Relaxed surfaces of GaInSb2 (I-42d)

Miller indices refer to the conventional cell with roughly a = 6.3 Å, c = 12.6 Å. A slab's termination, or an adsorbate's site, needn't be the most stable one. Unless it was free, the lattice is the bulk crystal's, which may come from another functional.

A (110) slab (6 Ga, 6 In and 12 Sb atoms), relaxed in r2SCAN+rVV10:
24
Lattice="7.7084 0 0 -2.5233 7.2837 0 0 0 25.7203" pbc="T T F"
Sb -1.358 6.322 6.864
Sb 3.834 2.912 7.082
In 3.55 0.196 7.792
Ga 6.175 3.885 7.808
Sb 0.163 2.737 9.44
Ga 2.695 3.563 9.403
In -2.412 7.194 9.361
Sb 2.666 6.211 9.676
Sb 3.88 2.587 11.594
In -1.193 3.577 11.79
Sb -1.104 6.4 11.764
Ga 1.424 7.223 11.815
In 2.661 3.577 13.93
Ga -2.43 7.223 13.905
Sb 2.75 6.4 13.956
Sb 0.026 2.587 14.126
Sb -1.189 6.211 16.044
Sb 4.018 2.737 16.28
Ga -1.159 3.563 16.317
In 1.442 7.194 16.359
In 7.404 0.196 17.928
Ga 2.321 3.885 17.913
Sb -0.02 2.912 18.638
Sb 2.496 6.322 18.857

A (102) slab (10 Ga, 10 In and 20 Sb atoms), relaxed in r2SCAN+rVV10:
40
Lattice="6.322 0 0 0 17.8216 0 0 0 23.4543" pbc="T T F"
Sb 1.528 4.631 6.888
Sb 1.326 0.004 7.003
Sb 1.648 8.925 6.984
Sb 1.443 13.213 7.107
In 2.801 2.276 7.728
Ga 2.816 6.725 7.798
Ga 2.832 11.108 7.845
In 2.818 15.571 7.77
Ga 0.181 -0.002 9.41
In 0.189 4.462 9.401
In 0.163 8.909 9.415
Ga 0.148 13.364 9.43
Sb 4.88 11.232 9.458
Sb 5.028 15.598 9.48
Sb 4.911 2.13 9.564
Sb 4.757 6.68 9.551
Sb 1.678 0.106 11.63
Ga 3.301 2.222 11.681
Sb 1.831 4.44 11.727
Sb 1.524 13.351 11.727
In 3.26 15.588 11.689
Ga 3.301 6.659 11.773
Sb 1.678 8.775 11.824
In 3.26 11.114 11.766
Sb 4.757 2.201 13.903
Sb 4.911 6.751 13.891
Ga 0.181 8.883 14.045
Sb 5.028 11.104 13.974
Ga 0.148 13.338 14.024
Sb 4.88 15.47 13.997
In 0.163 17.794 14.04
In 0.189 4.418 14.053
Ga 2.832 15.595 15.609
Ga 2.816 2.156 15.656
In 2.801 6.605 15.727
In 2.818 11.132 15.684
Sb 1.443 13.49 16.348
Sb 1.326 8.877 16.451
Sb 1.648 17.777 16.47
Sb 1.528 4.25 16.566

A (101) slab (12 Ga, 12 In and 24 Sb atoms), relaxed in r2SCAN+rVV10:
48
Lattice="6.322 0 0 0 14.0608 0 0 0 31.2809" pbc="T T F"
Sb 2.206 11.298 7.435
In 5.005 1.984 8.428
Sb 1.498 6.258 8.374
In 2.881 8.748 8.476
Sb 4.403 12.954 8.525
Ga 0.182 11.388 9.273
Ga 2.854 4.352 9.631
Sb 1.633 1.972 9.753
Sb 5.177 9.154 10.016
Ga 0.167 6.925 10.603
Ga 3.179 13.981 10.694
Sb 4.865 4.9 11.248
Sb 1.55 12.048 11.438
In 0.142 2.691 12.069
In 3.269 9.872 12.055
Sb 1.566 7.688 12.747
Sb 4.647 0.658 12.8
In 3.267 5.571 13.489
In 0.001 12.628 13.677
Sb 1.66 3.409 14.342
Sb 4.767 10.407 14.386
Ga 3.234 1.368 14.93
Ga 0.086 8.38 14.858
Sb 4.998 6.247 15.586
Sb 1.837 13.309 15.695
Ga 0.073 4.128 16.35
Ga 3.247 11.176 16.423
Sb 4.821 2.087 16.939
Sb 1.606 9.149 16.894
In 3.163 6.929 17.604
In 0.106 13.985 17.792
Sb 1.486 4.837 18.481
Sb 4.727 11.868 18.534
In 3.303 2.804 19.211
In 0.108 9.685 19.226
Sb 4.711 7.508 19.843
Sb 1.704 0.596 20.033
Ga 0.018 5.575 20.587
Ga 3.328 12.631 20.678
Sb 2.016 10.403 21.265
Sb 4.794 3.523 21.528
Ga 6.015 1.143 21.65
Ga 3.343 8.168 22.008
Sb 1.242 6.602 22.756
In 6.042 10.808 22.804
In 1.844 3.511 22.853
Sb 4.659 13.298 22.907
Sb 5.367 8.258 23.846

A (116) slab (12 Ga, 12 In and 24 Sb atoms), relaxed in r2SCAN+rVV10 with the first 16 atoms held:
48
Lattice="8.9407 0 0 0 14.8085 0 0 0 24.3358" pbc="T T F"
Ga 0 6.711 10.961
In 4.47 6.711 10.961
Ga 2.235 14.116 10.961
In 6.706 14.116 10.961
Sb 6.603 2.09 11.392
Sb 4.573 9.494 11.392
Sb 2.337 1.905 11.479
Sb 8.839 9.309 11.479
In 0 2.663 12.857
Ga 4.47 2.663 12.857
In 2.235 10.067 12.857
Ga 6.706 10.067 12.857
Sb 0.102 5.446 13.288
Sb 2.133 12.85 13.288
Sb 4.368 5.26 13.374
Sb 6.808 12.665 13.374
Sb 4.594 3.066 7.31
Sb 6.582 10.47 7.31
Sb 8.863 2.856 7.436
Sb 2.313 10.26 7.436
In 5.417 0.463 7.8
In 5.759 7.868 7.8
Ga 8.096 0.458 7.953
Ga 3.08 7.863 7.953
In 2.296 3.181 8.928
In 8.88 10.585 8.928
Ga 6.695 3.354 8.955
Ga 4.481 10.759 8.955
Sb 2.118 6.018 9.541
Sb 0.117 13.423 9.541
Sb 6.823 5.941 9.594
Sb 4.353 13.345 9.594
Ga 2.181 5.769 14.833
In 6.733 5.922 14.841
Ga 0.054 13.173 14.833
In 4.443 13.326 14.841
Sb 8.911 1.025 15.226
Sb 2.264 8.43 15.226
Sb 4.648 1.416 15.256
Sb 6.528 8.821 15.256
Ga 6.938 2.448 16.136
Ga 4.238 9.853 16.136
In 2.189 2.416 16.208
In 0.047 9.82 16.208
Sb 7.508 4.693 17.322
Sb 1.466 4.866 17.279
Sb 3.668 12.097 17.322
Sb 0.769 12.27 17.279
